Relaxed structures from a DFT study of Si on Ni's site paired with one Ni vacancy in Ni2Si (Pnma)

They can include metastable forms and reference structures, such as a clean host or a free molecule. Learned potentials proposed many of the starting structures, and made any amorphous part.

A periodic cell (Ni94Si49), relaxed in r2SCAN:
143
Lattice="9.8632 0 7.0088 9.8632 0 -7.0088 0 11.0927 -7.0088" pbc="T T T"
Ni 10.072 10.169 -12.583
Ni 9.028 8.325 -10.915
Ni 10.692 6.452 -10.104
Ni 5.783 10.133 -10.065
Ni 10.76 10.171 -10.097
Si 13.245 10.08 -9.804
Si 8.435 6.466 -9.704
Si 8.474 10.178 -9.684
Ni 12.113 8.264 -9.069
Ni 7.212 8.307 -9.047
Ni 4.732 8.298 -8.479
Ni 14.576 8.312 -8.464
Ni 9.652 4.6 -8.446
Ni 9.668 8.361 -8.427
Si 10.922 2.766 -7.822
Si 5.976 6.473 -7.819
Si 10.882 6.464 -7.819
Si 5.928 10.177 -7.808
Si 11.021 10.171 -7.809
Si 15.823 10.118 -7.741
Ni 3.358 10.181 -7.495
Ni 8.213 2.769 -7.393
Ni 8.256 6.475 -7.424
Ni 13.164 6.471 -7.439
Ni 8.194 10.18 -7.421
Ni 18.076 10.173 -7.393
Ni 13.383 10.341 -7.444
Ni 11.501 4.621 -6.611
Ni 6.571 4.656 -6.571
Ni 6.54 8.323 -6.589
Ni 11.495 8.307 -6.596
Ni 16.435 8.286 -6.571
Si 8.791 0.925 -6.163
Si 8.83 4.618 -6.19
Si 13.776 4.621 -6.242
Si 3.913 8.321 -6.242
Si 8.817 8.328 -6.203
Si 13.759 8.344 -6.239
Ni 10.072 2.773 -5.574
Ni 5.135 6.462 -5.572
Ni 10.066 6.467 -5.566
Ni 14.998 6.48 -5.572
Ni 5.136 10.177 -5.556
Ni 10.065 10.173 -5.602
Ni 15.01 10.168 -5.499
Ni 12.534 2.794 -5.029
Ni 2.666 6.457 -4.962
Ni 12.529 6.485 -4.962
Ni 2.671 10.148 -5.029
Ni 12.526 10.141 -4.996
Ni 7.608 2.728 -4.886
Ni 7.613 6.478 -4.943
Ni 17.476 6.464 -4.943
Ni 7.6 10.178 -4.926
Ni 17.471 10.214 -4.886
Si 11.344 0.925 -4.319
Si 6.385 4.621 -4.293
Si 11.293 4.634 -4.323
Si 16.229 4.621 -4.303
Si 1.43 8.308 -4.323
Si 6.365 8.321 -4.303
Si 11.265 8.321 -4.321
Si 16.248 8.321 -4.293
Si 6.176 0.925 -4.246
Ni 13.956 4.658 -3.953
Ni 4.093 8.284 -3.953
Ni 9.1 0.925 -3.894
Ni 13.894 0.925 -3.925
Ni 4.094 4.607 -3.943
Ni 9.028 4.617 -3.907
Ni 9.001 8.338 -3.912
Ni 13.957 8.335 -3.943
Ni 5.783 2.809 -3.056
Ni 10.76 2.772 -3.088
Ni 15.584 2.763 -3.06
Ni 5.78 6.466 -3.092
Ni 10.692 6.49 -3.095
Ni 15.643 6.476 -3.092
Ni 5.721 10.178 -3.06
Ni 10.693 10.181 -3.108
Si 3.507 2.686 -2.822
Si 13.245 2.862 -2.795
Si 13.37 10.256 -2.822
Si 8.474 2.764 -2.675
Si 18.283 2.755 -2.668
Si 3.504 6.441 -2.716
Si 8.435 6.476 -2.695
Si 13.367 6.501 -2.716
Si 8.42 10.187 -2.668
Ni 2.23 0.925 -2.066
Ni 7.195 0.925 -2.083
Ni 2.265 4.581 -2.088
Ni 17.043 4.615 -2.059
Ni 12.113 4.678 -2.06
Ni 7.18 8.327 -2.059
Ni 12.128 8.361 -2.088
Ni 12.198 0.925 -2.025
Ni 16.955 0.925 -1.988
Ni 7.212 4.635 -2.038
Si 14.564 0.925 -1.706
Ni 4.697 0.925 -1.636
Ni 4.732 4.644 -1.47
Ni 14.576 4.63 -1.456
Ni 9.686 0.924 -1.388
Ni 9.668 4.581 -1.419
Ni 9.652 8.342 -1.438
Si 5.928 2.765 -0.799
Si 11.021 2.771 -0.8
Si 5.976 6.469 -0.81
Si 10.882 6.478 -0.811
Si 10.922 10.176 -0.813
Si 15.823 2.824 -0.733
Ni 3.358 2.761 -0.486
Ni 13.383 2.601 -0.435
Ni 8.195 2.762 -0.413
Ni 8.256 6.467 -0.415
Ni 13.164 6.471 -0.43
Ni 1.651 0.925 0.412
Ni 6.527 0.925 0.4
Ni 11.537 0.925 0.438
Ni 6.541 4.619 0.42
Ni 11.495 4.634 0.412
Ni 11.501 8.321 0.398
Ni 16.38 0.925 0.481
Si 3.944 0.925 0.728
Si 8.804 0.925 0.818
Si 8.817 4.614 0.806
Si 13.759 4.598 0.77
Si 8.83 8.324 0.819
Si 13.724 0.925 1.205
Ni 10.065 2.769 1.407
Ni 10.067 6.475 1.443
Ni 5.136 2.765 1.452
Ni 15.01 2.774 1.509
Ni 12.526 2.801 2.013
Ni 7.6 2.764 2.082
Si 6.35 0.925 2.691
Si 11.308 0.925 2.7
Si 11.265 4.621 2.688
Ni 9.011 0.925 3.106
Ni 9.001 4.604 3.096
Ni 10.693 2.761 3.901
Ni 9.632 0.925 5.597

A periodic cell (Ni94Si49), relaxed in r2SCAN:
143
Lattice="9.8632 0 7.0088 9.8632 0 -7.0088 0 11.0927 -7.0088" pbc="T T T"
Ni 10.052 10.207 -12.602
Ni 9.028 8.32 -10.92
Ni 10.693 6.458 -10.104
Ni 5.799 10.183 -10.096
Ni 10.728 10.176 -10.112
Si 13.282 10.085 -9.811
Si 8.433 6.474 -9.704
Si 8.444 10.177 -9.706
Ni 7.196 8.325 -9.059
Ni 12.117 8.284 -9.073
Ni 9.658 4.634 -8.458
Ni 4.723 8.321 -8.468
Ni 14.597 8.326 -8.471
Ni 9.663 8.347 -8.434
Si 10.891 2.767 -7.823
Si 5.962 6.474 -7.811
Si 10.9 6.479 -7.814
Si 5.956 10.17 -7.808
Si 10.979 10.172 -7.829
Si 15.829 10.161 -7.683
Ni 13.336 10.279 -7.466
Ni 8.229 2.806 -7.42
Ni 8.242 6.482 -7.423
Ni 13.176 6.476 -7.431
Ni 18.092 10.136 -7.42
Ni 3.309 10.166 -7.447
Ni 8.224 10.177 -7.427
Ni 11.482 4.621 -6.603
Ni 6.57 4.652 -6.569
Ni 6.542 8.326 -6.584
Ni 11.518 8.332 -6.596
Ni 16.434 8.291 -6.569
Si 8.619 0.925 -6.225
Si 8.849 4.632 -6.198
Si 13.764 4.624 -6.228
Si 3.901 8.318 -6.228
Si 8.816 8.329 -6.198
Si 13.778 8.336 -6.228
Ni 10.052 2.736 -5.593
Ni 5.138 6.467 -5.563
Ni 10.073 6.486 -5.573
Ni 15.002 6.476 -5.563
Ni 10.075 10.171 -5.593
Ni 5.134 10.17 -5.542
Ni 15.017 10.181 -5.527
Ni 7.606 2.776 -4.954
Ni 12.52 2.782 -4.998
Ni 2.662 6.459 -4.958
Ni 12.525 6.483 -4.958
Ni 2.657 10.16 -4.998
Ni 12.538 10.167 -4.961
Ni 17.469 10.166 -4.954
Ni 7.613 6.475 -4.94
Ni 17.477 6.468 -4.94
Ni 7.605 10.178 -4.941
Si 6.381 0.925 -4.402
Si 11.279 0.925 -4.342
Si 6.364 4.621 -4.292
Si 11.284 4.63 -4.323
Si 16.239 4.619 -4.294
Si 1.421 8.312 -4.323
Si 6.376 8.323 -4.294
Si 11.271 8.333 -4.316
Si 16.227 8.321 -4.292
Ni 13.967 4.658 -3.951
Ni 4.104 8.284 -3.951
Ni 9.003 0.925 -3.948
Ni 13.941 0.925 -3.911
Ni 4.089 4.622 -3.937
Ni 9.028 4.622 -3.911
Ni 8.999 8.338 -3.909
Ni 13.952 8.32 -3.937
Ni 5.799 2.759 -3.087
Ni 10.728 2.766 -3.103
Ni 5.782 6.467 -3.085
Ni 10.693 6.484 -3.095
Ni 15.645 6.476 -3.085
Ni 10.66 10.181 -3.094
Ni 15.656 2.753 -3.041
Ni 5.793 10.189 -3.041
Si 13.282 2.857 -2.802
Si 18.233 2.739 -2.681
Si 3.511 2.78 -2.713
Si 8.444 2.765 -2.697
Si 3.507 6.457 -2.707
Si 8.433 6.468 -2.695
Si 13.37 6.486 -2.707
Si 8.37 10.204 -2.681
Si 13.375 10.162 -2.713
Ni 2.239 0.925 -2.077
Ni 7.192 0.925 -2.059
Ni 12.187 0.925 -2.056
Ni 2.248 4.609 -2.078
Ni 7.196 4.617 -2.05
Ni 12.117 4.658 -2.064
Ni 12.111 8.333 -2.078
Ni 17.054 4.636 -2.049
Ni 7.191 8.306 -2.049
Si 14.541 0.925 -1.694
Ni 16.875 0.925 -1.744
Ni 4.723 4.621 -1.459
Ni 14.597 4.617 -1.462
Ni 4.726 0.925 -1.446
Ni 9.672 0.925 -1.445
Ni 9.663 4.596 -1.425
Ni 9.658 8.308 -1.449
Si 5.956 2.772 -0.8
Si 10.979 2.77 -0.82
Si 5.962 6.468 -0.802
Si 10.9 6.463 -0.806
Si 10.891 10.175 -0.814
Si 15.829 2.781 -0.674
Ni 13.336 2.663 -0.457
Ni 3.309 2.776 -0.438
Ni 8.224 2.765 -0.418
Ni 8.242 6.46 -0.414
Ni 13.176 6.467 -0.422
Ni 1.651 0.925 0.396
Ni 6.541 0.925 0.421
Ni 11.501 0.925 0.408
Ni 6.542 4.616 0.424
Ni 11.518 4.611 0.413
Ni 11.482 8.321 0.406
Si 3.916 0.925 0.774
Si 8.827 0.925 0.799
Si 8.816 4.613 0.811
Si 13.777 4.606 0.781
Si 8.849 8.31 0.811
Si 13.74 0.925 0.939
Ni 10.075 2.771 1.415
Ni 10.073 6.456 1.436
Ni 5.134 2.772 1.466
Ni 15.017 2.762 1.481
Ni 12.537 2.775 2.048
Ni 7.605 2.765 2.068
Si 6.388 0.925 2.71
Si 11.28 0.925 2.691
Si 11.271 4.609 2.693
Ni 8.995 0.925 3.099
Ni 13.979 0.925 3.136
Ni 8.999 4.604 3.1
Ni 10.66 2.761 3.915
Ni 9.601 0.925 5.59

A periodic cell (Ni94Si49), relaxed in r2SCAN:
143
Lattice="9.8632 0 7.0088 9.8632 0 -7.0088 0 11.0927 -7.0088" pbc="T T T"
Ni 10.066 10.152 -12.578
Ni 9.029 8.315 -10.922
Ni 10.705 6.463 -10.104
Ni 5.757 10.17 -10.09
Ni 10.754 10.18 -10.104
Si 13.234 10.101 -9.834
Si 8.439 6.472 -9.704
Si 8.474 10.179 -9.695
Ni 7.209 8.346 -9.057
Ni 12.121 8.28 -9.062
Ni 4.733 8.329 -8.484
Ni 14.588 8.304 -8.475
Ni 9.653 4.62 -8.431
Ni 9.668 8.344 -8.437
Si 10.919 2.778 -7.813
Si 5.953 6.47 -7.824
Si 10.907 6.475 -7.811
Si 15.842 10.119 -7.766
Si 5.968 10.167 -7.813
Si 10.977 10.184 -7.821
Ni 3.309 10.155 -7.463
Ni 13.332 10.275 -7.499
Ni 8.228 2.779 -7.41
Ni 8.236 6.482 -7.426
Ni 13.192 6.463 -7.417
Ni 8.231 10.182 -7.422
Ni 18.102 10.165 -7.411
Ni 11.515 4.634 -6.579
Ni 6.578 4.663 -6.588
Ni 6.549 8.319 -6.592
Ni 11.497 8.334 -6.6
Ni 16.43 8.284 -6.578
Si 8.832 0.923 -6.194
Si 8.837 4.634 -6.189
Si 3.913 8.305 -6.247
Si 8.824 8.332 -6.203
Si 13.762 8.341 -6.238
Si 13.779 4.627 -6.123
Ni 10.065 2.78 -5.577
Ni 5.145 6.459 -5.575
Ni 10.07 6.484 -5.573
Ni 5.132 10.17 -5.565
Ni 10.073 10.188 -5.587
Ni 15.022 10.169 -5.559
Ni 14.982 6.474 -5.532
Ni 12.505 2.782 -5.035
Ni 2.672 6.465 -4.981
Ni 12.528 6.471 -4.966
Ni 2.658 10.156 -5.027
Ni 12.549 10.167 -5
Ni 7.62 2.774 -4.915
Ni 17.454 6.428 -4.918
Ni 7.617 6.474 -4.936
Ni 7.604 10.165 -4.928
Ni 17.482 10.176 -4.919
Si 6.353 0.928 -4.296
Si 11.314 0.923 -4.327
Si 6.373 4.619 -4.294
Si 11.301 4.63 -4.307
Si 16.021 4.629 -4.271
Si 1.432 8.307 -4.321
Si 6.361 8.318 -4.307
Si 11.293 8.329 -4.322
Si 16.24 8.329 -4.299
Ni 4.083 4.62 -3.953
Ni 4.088 8.284 -3.957
Ni 9.051 0.931 -3.908
Ni 13.899 0.948 -3.943
Ni 9.033 4.623 -3.9
Ni 9.021 8.325 -3.915
Ni 13.947 8.308 -3.947
Ni 15.625 2.739 -3.053
Ni 5.763 2.776 -3.076
Ni 10.744 2.773 -3.099
Ni 5.781 6.464 -3.09
Ni 10.695 6.476 -3.102
Ni 15.65 6.509 -3.079
Ni 5.707 10.177 -3.066
Ni 10.716 10.172 -3.104
Si 13.328 2.987 -2.93
Si 13.384 6.398 -2.802
Si 3.476 2.788 -2.717
Si 8.465 2.773 -2.672
Si 18.29 2.767 -2.681
Si 3.506 6.453 -2.708
Si 8.431 6.467 -2.683
Si 13.332 10.147 -2.733
Si 8.445 10.175 -2.683
Ni 2.251 0.925 -2.053
Ni 7.198 0.925 -2.063
Ni 12.213 0.974 -2.057
Ni 2.248 4.624 -2.058
Ni 17.046 4.626 -2.095
Ni 12.095 4.654 -2.052
Ni 7.184 8.328 -2.07
Ni 12.127 8.283 -2.077
Ni 16.978 0.9 -2.011
Ni 7.185 4.615 -2.032
Si 14.558 0.94 -1.744
Ni 14.568 4.637 -1.63
Ni 4.728 0.918 -1.453
Ni 4.71 4.627 -1.465
Ni 9.683 0.941 -1.413
Ni 9.653 4.595 -1.397
Ni 9.65 8.307 -1.435
Si 5.928 2.777 -0.79
Si 10.995 2.78 -0.808
Si 15.838 2.845 -0.761
Si 5.944 6.459 -0.799
Si 10.908 6.459 -0.807
Si 10.892 10.156 -0.815
Ni 13.365 2.7 -0.52
Ni 13.21 6.453 -0.469
Ni 3.339 2.791 -0.427
Ni 8.19 2.771 -0.401
Ni 8.216 6.455 -0.403
Ni 1.607 0.914 0.4
Ni 6.538 0.926 0.414
Ni 11.534 0.933 0.405
Ni 16.419 0.932 0.434
Ni 11.522 4.622 0.424
Ni 11.497 8.302 0.401
Ni 6.488 4.617 0.459
Si 3.895 0.917 0.749
Si 13.793 4.61 0.743
Si 8.806 0.936 0.816
Si 8.775 4.613 0.831
Si 8.824 8.303 0.815
Si 13.781 0.94 0.901
Ni 10.069 2.771 1.415
Ni 15.029 2.791 1.448
Ni 10.062 6.458 1.436
Ni 5.11 2.768 1.494
Ni 12.552 2.775 2.005
Ni 7.582 2.816 2.101
Si 6.367 0.918 2.685
Si 11.301 0.929 2.688
Si 11.309 4.613 2.697
Ni 9.006 0.932 3.097
Ni 13.934 0.928 3.135
Ni 9.055 4.613 3.1
Ni 10.708 2.765 3.911
Ni 9.64 0.931 5.568

A periodic cell (Ni94Si49), relaxed in r2SCAN:
143
Lattice="9.8632 0 7.0088 9.8632 0 -7.0088 0 11.0927 -7.0088" pbc="T T T"
Ni 10.07 10.172 -12.579
Ni 9.03 8.321 -10.922
Ni 10.68 6.458 -10.1
Ni 5.765 10.166 -10.08
Ni 10.757 10.182 -10.096
Si 13.255 10.102 -9.801
Si 8.415 6.474 -9.706
Si 8.472 10.177 -9.697
Ni 7.207 8.346 -9.054
Ni 12.121 8.271 -9.064
Ni 4.736 8.288 -8.461
Ni 14.591 8.292 -8.468
Ni 9.645 4.619 -8.421
Ni 9.677 8.367 -8.448
Si 10.905 2.778 -7.818
Si 10.891 6.47 -7.817
Si 15.839 10.1 -7.76
Si 5.952 10.159 -7.8
Si 10.989 10.175 -7.809
Si 5.99 6.4 -7.74
Ni 13.333 10.261 -7.475
Ni 8.243 2.747 -7.431
Ni 8.255 6.509 -7.441
Ni 13.173 6.473 -7.433
Ni 3.325 10.16 -7.441
Ni 8.22 10.178 -7.421
Ni 18.09 10.171 -7.41
Ni 11.528 4.629 -6.607
Ni 6.544 8.309 -6.588
Ni 11.492 8.313 -6.592
Ni 16.449 8.273 -6.574
Si 8.8 0.922 -6.193
Si 8.633 4.627 -6.235
Si 13.792 4.627 -6.234
Si 3.905 8.314 -6.223
Si 8.833 8.332 -6.205
Si 13.759 8.33 -6.226
Ni 10.048 2.815 -5.596
Ni 10.047 6.434 -5.593
Ni 5.136 6.454 -5.575
Ni 15.006 6.484 -5.557
Ni 10.076 10.178 -5.584
Ni 5.134 10.172 -5.548
Ni 15.023 10.156 -5.548
Ni 7.592 2.757 -4.973
Ni 12.517 2.793 -5.002
Ni 7.59 6.469 -4.992
Ni 2.659 10.165 -5.004
Ni 12.544 10.155 -4.98
Ni 2.665 6.459 -4.946
Ni 12.521 6.48 -4.949
Ni 17.481 6.463 -4.944
Ni 7.6 10.176 -4.929
Ni 17.477 10.178 -4.924
Si 6.392 4.617 -4.397
Si 6.342 0.916 -4.313
Si 11.309 0.936 -4.32
Si 11.242 4.636 -4.339
Si 16.258 4.623 -4.273
Si 1.432 8.311 -4.311
Si 6.361 8.325 -4.306
Si 11.269 8.319 -4.321
Si 16.245 8.32 -4.287
Ni 4.129 4.623 -3.961
Ni 8.965 4.619 -3.952
Ni 13.981 4.661 -3.961
Ni 9.045 0.929 -3.916
Ni 13.92 0.94 -3.904
Ni 4.089 8.295 -3.942
Ni 9.001 8.328 -3.922
Ni 13.969 8.317 -3.936
Ni 5.803 2.779 -3.091
Ni 10.723 2.775 -3.101
Ni 5.811 6.455 -3.113
Ni 10.651 6.481 -3.108
Ni 15.687 6.47 -3.059
Ni 5.715 10.182 -3.054
Ni 10.714 10.171 -3.096
Ni 15.628 2.783 -3.001
Si 13.264 2.874 -2.801
Si 3.514 2.79 -2.717
Si 8.434 2.77 -2.701
Si 18.264 2.77 -2.686
Si 3.534 6.451 -2.711
Si 8.393 6.466 -2.713
Si 13.398 6.486 -2.709
Si 13.343 10.147 -2.709
Si 8.442 10.177 -2.685
Ni 7.2 0.917 -2.061
Ni 2.254 4.622 -2.092
Ni 12.1 4.681 -2.086
Ni 7.184 8.332 -2.067
Ni 12.114 8.301 -2.076
Ni 2.254 0.935 -2.05
Ni 12.217 0.943 -2.026
Ni 17.001 0.903 -2.031
Ni 7.184 4.614 -2.048
Ni 17.035 4.635 -1.924
Si 14.616 0.984 -1.676
Ni 4.724 4.624 -1.473
Ni 9.65 4.594 -1.455
Ni 14.558 4.658 -1.469
Ni 4.735 0.924 -1.441
Ni 9.683 0.924 -1.422
Ni 9.647 8.33 -1.446
Si 5.955 2.776 -0.798
Si 10.973 2.776 -0.816
Si 5.976 6.457 -0.817
Si 10.878 6.467 -0.817
Si 10.912 10.166 -0.806
Si 15.875 3.006 -0.622
Ni 13.325 2.693 -0.455
Ni 3.324 2.776 -0.437
Ni 8.224 2.767 -0.416
Ni 8.255 6.459 -0.42
Ni 13.157 6.47 -0.417
Ni 1.623 0.932 0.414
Ni 6.547 0.927 0.421
Ni 11.521 0.932 0.416
Ni 16.339 0.958 0.38
Ni 6.54 4.619 0.432
Ni 11.496 4.62 0.404
Ni 11.485 8.311 0.409
Si 3.907 0.928 0.777
Si 8.822 0.926 0.809
Si 8.825 4.613 0.805
Si 13.759 4.613 0.774
Si 8.847 8.316 0.808
Si 13.765 0.922 0.931
Ni 10.075 2.77 1.423
Ni 10.073 6.46 1.441
Ni 5.139 2.766 1.48
Ni 15.001 2.789 1.489
Ni 12.538 2.782 2.045
Ni 7.604 2.774 2.077
Si 6.357 0.934 2.7
Si 11.303 0.926 2.703
Si 11.268 4.615 2.685
Ni 9.014 0.928 3.098
Ni 8.995 4.614 3.109
Ni 13.932 0.917 3.154
Ni 10.681 2.772 3.916
Ni 9.654 0.908 5.567

A periodic cell (Ni94Si49), relaxed in r2SCAN:
143
Lattice="9.8632 0 7.0088 9.8632 0 -7.0088 0 11.0927 -7.0088" pbc="T T T"
Ni 10.066 10.164 -12.584
Ni 9.031 8.325 -10.919
Ni 10.696 6.462 -10.101
Ni 5.763 10.171 -10.088
Ni 10.761 10.182 -10.107
Si 13.243 10.125 -9.885
Si 8.431 6.473 -9.71
Si 8.472 10.179 -9.685
Ni 7.193 8.33 -9.07
Ni 12.125 8.299 -9.06
Ni 9.649 4.609 -8.452
Ni 4.721 8.31 -8.472
Ni 14.593 8.293 -8.47
Ni 9.661 8.363 -8.434
Si 10.92 2.772 -7.81
Si 5.982 6.476 -7.826
Si 10.874 6.482 -7.816
Si 15.824 10.13 -7.763
Si 5.936 10.168 -7.805
Si 10.984 10.175 -7.812
Ni 13.325 10.249 -7.498
Ni 8.221 2.769 -7.412
Ni 8.256 6.482 -7.428
Ni 13.155 6.478 -7.441
Ni 3.34 10.18 -7.434
Ni 8.198 10.182 -7.412
Ni 18.084 10.172 -7.412
Ni 11.472 4.64 -6.605
Ni 6.583 4.652 -6.583
Ni 6.547 8.319 -6.593
Ni 11.491 8.323 -6.589
Ni 16.446 8.289 -6.583
Si 8.826 0.924 -6.183
Si 8.842 4.627 -6.2
Si 13.755 4.634 -6.237
Si 3.892 8.307 -6.236
Si 8.814 8.337 -6.198
Si 13.757 8.337 -6.238
Ni 10.066 2.777 -5.575
Ni 5.137 6.46 -5.582
Ni 10.063 6.486 -5.559
Ni 15 6.481 -5.582
Ni 10.064 10.183 -5.584
Ni 15.021 10.164 -5.562
Ni 5.12 10.163 -5.534
Ni 12.511 2.796 -5.038
Ni 2.665 6.456 -4.962
Ni 12.528 6.485 -4.962
Ni 2.648 10.145 -5.038
Ni 12.544 10.162 -4.988
Ni 7.619 2.763 -4.916
Ni 7.612 6.473 -4.944
Ni 17.475 6.468 -4.944
Ni 7.578 10.206 -4.905
Ni 17.483 10.178 -4.916
Si 6.35 0.924 -4.294
Si 11.342 0.924 -4.313
Si 6.369 4.615 -4.303
Si 11.294 4.638 -4.315
Si 16.231 4.623 -4.311
Si 1.43 8.303 -4.315
Si 6.368 8.319 -4.31
Si 11.284 8.331 -4.312
Si 16.232 8.326 -4.303
Ni 13.954 4.653 -3.955
Ni 4.091 8.288 -3.955
Ni 9.066 0.924 -3.903
Ni 4.091 4.614 -3.945
Ni 9.031 4.616 -3.911
Ni 9.007 8.338 -3.918
Ni 13.955 8.327 -3.945
Ni 5.763 2.77 -3.079
Ni 10.761 2.759 -3.098
Ni 15.557 2.774 -3.053
Ni 5.78 6.465 -3.098
Ni 10.696 6.479 -3.093
Ni 15.643 6.477 -3.098
Ni 5.694 10.167 -3.053
Ni 10.707 10.174 -3.092
Si 13.242 2.816 -2.876
Si 3.481 2.781 -2.712
Si 8.472 2.762 -2.676
Si 18.297 2.754 -2.679
Si 3.505 6.458 -2.715
Si 8.432 6.469 -2.701
Si 13.368 6.482 -2.715
Si 8.434 10.187 -2.679
Si 13.345 10.161 -2.712
Ni 7.192 0.924 -2.051
Ni 12.237 0.924 -2.051
Ni 2.252 4.622 -2.068
Ni 7.193 4.611 -2.061
Ni 12.125 4.643 -2.051
Ni 17.05 4.615 -2.07
Ni 7.187 8.326 -2.07
Ni 12.115 8.32 -2.068
Ni 2.248 0.924 -2.043
Si 14.55 0.924 -1.971
Ni 16.956 0.924 -2.047
Ni 4.721 4.631 -1.463
Ni 14.593 4.649 -1.461
Ni 4.718 0.924 -1.447
Ni 9.683 0.924 -1.399
Ni 9.661 4.578 -1.425
Ni 9.649 8.332 -1.443
Si 5.936 2.774 -0.796
Si 10.984 2.766 -0.803
Si 15.824 2.811 -0.755
Si 5.982 6.465 -0.818
Si 10.874 6.459 -0.807
Si 10.92 10.169 -0.802
Ni 13.326 2.692 -0.489
Ni 3.34 2.761 -0.425
Ni 8.198 2.759 -0.403
Ni 8.256 6.46 -0.419
Ni 13.155 6.463 -0.433
Ni 1.647 0.924 0.429
Ni 6.501 0.924 0.437
Ni 11.535 0.924 0.417
Ni 16.424 0.924 0.434
Ni 6.547 4.623 0.416
Ni 11.491 4.618 0.42
Ni 11.472 8.301 0.404
Si 8.782 0.924 0.827
Si 8.813 4.604 0.81
Si 13.757 4.604 0.77
Si 8.841 8.314 0.809
Si 3.911 0.924 0.892
Si 13.793 0.924 0.876
Ni 10.064 2.758 1.425
Ni 15.021 2.777 1.447
Ni 5.119 2.778 1.474
Ni 10.063 6.455 1.45
Ni 12.544 2.779 2.02
Ni 7.578 2.735 2.104
Si 6.188 0.924 2.692
Si 11.315 0.924 2.7
Si 11.284 4.61 2.697
Ni 9.041 0.924 3.105
Ni 13.928 0.924 3.125
Ni 9.007 4.603 3.091
Ni 10.707 2.767 3.917
Ni 9.643 0.924 5.589

A periodic cell (Ni94Si49), relaxed in r2SCAN:
143
Lattice="9.8632 0 7.0088 9.8632 0 -7.0088 0 11.0927 -7.0088" pbc="T T T"
Ni 10.068 10.172 -12.557
Ni 9.028 8.316 -10.914
Ni 10.694 6.456 -10.089
Ni 5.775 10.18 -10.102
Ni 10.756 10.179 -10.084
Si 13.279 10.083 -9.788
Si 8.424 6.466 -9.701
Si 8.462 10.175 -9.707
Ni 7.193 8.331 -9.068
Ni 12.114 8.274 -9.05
Ni 4.719 8.325 -8.459
Ni 14.579 8.291 -8.464
Ni 9.646 4.63 -8.448
Ni 9.659 8.343 -8.435
Si 10.861 2.764 -7.809
Si 5.979 6.487 -7.822
Si 10.877 6.473 -7.8
Si 15.858 10.083 -7.795
Si 5.966 10.171 -7.821
Si 10.957 10.168 -7.802
Ni 13.278 10.227 -7.455
Ni 8.249 2.788 -7.414
Ni 8.252 6.485 -7.418
Ni 13.152 6.463 -7.427
Ni 3.286 10.171 -7.441
Ni 8.232 10.177 -7.426
Ni 18.112 10.153 -7.414
Ni 11.471 4.62 -6.591
Ni 6.585 4.67 -6.578
Ni 6.556 8.329 -6.59
Ni 11.489 8.319 -6.578
Ni 16.448 8.271 -6.578
Si 8.795 0.925 -6.22
Si 8.848 4.635 -6.188
Si 13.753 4.621 -6.225
Si 3.889 8.32 -6.224
Si 8.826 8.333 -6.189
Si 13.759 8.325 -6.224
Ni 5.136 6.471 -5.575
Ni 14.999 6.471 -5.575
Ni 5.129 10.168 -5.567
Ni 10.074 10.179 -5.575
Ni 15.022 10.161 -5.572
Ni 10.069 2.77 -5.548
Ni 10.069 6.481 -5.547
Ni 12.53 2.775 -4.984
Ni 2.667 10.166 -4.984
Ni 12.543 10.163 -4.965
Ni 7.61 2.768 -4.945
Ni 2.664 6.452 -4.948
Ni 7.612 6.484 -4.934
Ni 12.527 6.489 -4.948
Ni 17.476 6.457 -4.934
Ni 7.598 10.177 -4.925
Ni 17.474 10.173 -4.945
Si 6.354 0.924 -4.358
Si 11.314 0.924 -4.306
Si 6.371 4.62 -4.301
Si 11.296 4.633 -4.302
Si 16.219 4.622 -4.311
Si 1.432 8.309 -4.302
Si 6.356 8.319 -4.311
Si 11.274 8.336 -4.301
Si 16.235 8.322 -4.301
Ni 9.038 0.924 -3.931
Ni 13.965 0.924 -3.902
Ni 4.098 4.614 -3.934
Ni 9.028 4.626 -3.906
Ni 13.949 4.664 -3.947
Ni 4.086 8.278 -3.947
Ni 9.006 8.346 -3.901
Ni 13.962 8.328 -3.934
Ni 5.775 2.761 -3.094
Ni 10.755 2.763 -3.076
Ni 15.612 2.751 -3.074
Ni 5.78 6.467 -3.09
Ni 10.694 6.486 -3.08
Ni 15.644 6.474 -3.09
Ni 5.748 10.191 -3.074
Ni 10.674 10.181 -3.084
Si 13.279 2.859 -2.78
Si 18.23 2.703 -2.684
Si 3.495 2.777 -2.706
Si 8.462 2.766 -2.698
Si 3.505 6.445 -2.701
Si 8.424 6.476 -2.693
Si 13.368 6.496 -2.701
Si 8.367 10.239 -2.683
Si 13.359 10.164 -2.706
Ni 7.197 0.924 -2.077
Ni 2.245 4.607 -2.063
Ni 7.193 4.611 -2.059
Ni 17.045 4.598 -2.068
Ni 7.182 8.344 -2.068
Ni 12.108 8.334 -2.063
Ni 2.239 0.924 -2.05
Ni 12.259 0.925 -2.013
Ni 12.114 4.668 -2.041
Si 14.693 0.924 -1.71
Ni 4.719 4.616 -1.45
Ni 14.579 4.651 -1.455
Ni 4.72 0.924 -1.442
Ni 9.691 0.924 -1.443
Ni 9.659 4.598 -1.427
Ni 9.646 8.311 -1.439
Si 5.966 2.771 -0.812
Si 10.957 2.773 -0.794
Si 15.858 2.859 -0.787
Si 5.979 6.455 -0.813
Si 10.878 6.468 -0.791
Si 10.861 10.177 -0.8
Ni 13.278 2.715 -0.447
Ni 3.286 2.771 -0.433
Ni 8.232 2.765 -0.417
Ni 8.252 6.457 -0.409
Ni 13.152 6.478 -0.418
Ni 16.361 0.924 0.295
Ni 1.601 0.924 0.412
Ni 6.543 0.924 0.401
Ni 11.511 0.924 0.421
Ni 6.556 4.612 0.419
Ni 11.489 4.623 0.43
Ni 11.471 8.321 0.418
Si 3.893 0.924 0.78
Si 8.821 0.924 0.79
Si 8.826 4.609 0.82
Si 13.759 4.617 0.785
Si 8.848 8.307 0.821
Si 13.764 0.924 0.899
Ni 5.129 2.774 1.442
Ni 10.074 2.763 1.434
Ni 15.022 2.781 1.437
Ni 10.069 6.461 1.462
Ni 12.543 2.779 2.044
Ni 7.598 2.765 2.083
Si 6.393 0.924 2.683
Si 11.312 0.924 2.711
Si 11.274 4.606 2.708
Ni 9.021 0.924 3.066
Ni 13.946 0.924 3.132
Ni 9.006 4.595 3.108
Ni 10.674 2.76 3.925
Ni 9.583 0.924 5.524
